Relaxed crystal structures

MgZnBe2Te4 (I-4), relaxed in r2SCAN+rVV10:
{"group": "I-4", "cell": {"a": 6.001, "c": 11.711}, "sites": [["Be", "2a", 0, 0, 0], ["Be", "2c", 0, 0.5, 0.25], ["Mg", "2b", 0, 0, 0.5], ["Zn", "2d", 0, 0.5, 0.75], ["Te", "8g", 0.2155, 0.242, 0.1282]]}

MgZn2BeTe4 (I-42m), relaxed in r2SCAN+rVV10:
{"group": "I-42m", "cell": {"a": 6.113, "c": 11.92}, "sites": [["Be", "2a", 0, 0, 0], ["Mg", "2b", 0, 0, 0.5], ["Zn", "4d", 0, 0.5, 0.25], ["Te", "8i", 0.2283, 0.2283, 0.123]]}

MgZn2BeTe4 (Pmn21), relaxed in r2SCAN+rVV10:
{"group": "Pmn2_1", "cell": {"a": 8.602, "b": 7.365, "c": 7.039}, "sites": [["Be", "2a", 0, 0.1746, 0], ["Zn", "4b", 0.252, 0.3319, 0.4983], ["Mg", "2a", 0, 0.8398, 0.5005], ["Te", "2a", 0, 0.1874, 0.6502], ["Te", "2a", 0, 0.8556, 0.1058], ["Te", "4b", 0.2302, 0.3309, 0.1233]]}

CdZnBe2Te4 (Pc), relaxed in r2SCAN+rVV10:
{"group": "Pn", "cell": {"a": 6.937, "b": 7.243, "c": 8.439, "beta": 89.99}, "sites": [["Cd", "2a", 0, 0.8368, 0.125], ["Zn", "2a", 0.497, 0.6625, 0.8782], ["Be", "2a", -0.0036, 0.8224, 0.6269], ["Be", "2a", 0.496, 0.6701, 0.3753], ["Te", "2a", 0.4029, 0.85, 0.1382], ["Te", "2a", 0.8769, 0.6476, 0.8539], ["Te", "2a", 0.351, 0.8031, 0.6147], ["Te", "2a", 0.8503, 0.6721, 0.3985]]}

CdZnBe2Te4 (P21), relaxed in r2SCAN+rVV10:
{"group": "P2_1", "cell": {"a": 8.448, "b": 6.928, "c": 7.242, "beta": 89.92}, "sites": [["Cd", "2a", 0.128, 0, 0.0898], ["Zn", "2a", 0.3799, -0.0018, 0.5856], ["Be", "2a", 0.6218, -0.0037, 0.0794], ["Be", "2a", 0.8696, -0.002, 0.5734], ["Te", "2a", 0.1481, 0.4027, 0.102], ["Te", "2a", 0.3646, 0.3806, 0.5988], ["Te", "2a", 0.6013, 0.3508, 0.0794], ["Te", "2a", 0.8862, 0.3527, 0.5501]]}

CdZnBe2Te4 (Pmn21), relaxed in r2SCAN+rVV10:
{"group": "Pmn2_1", "cell": {"a": 8.369, "b": 7.325, "c": 6.948}, "sites": [["Zn", "2a", 0, 0.1752, 0], ["Be", "4b", 0.2506, 0.3406, 0.5034], ["Cd", "2a", 0, 0.8333, 0.4964], ["Te", "2a", 0, 0.1969, 0.621], ["Te", "2a", 0, 0.8257, 0.0946], ["Te", "4b", 0.24, 0.3561, 0.1492]]}
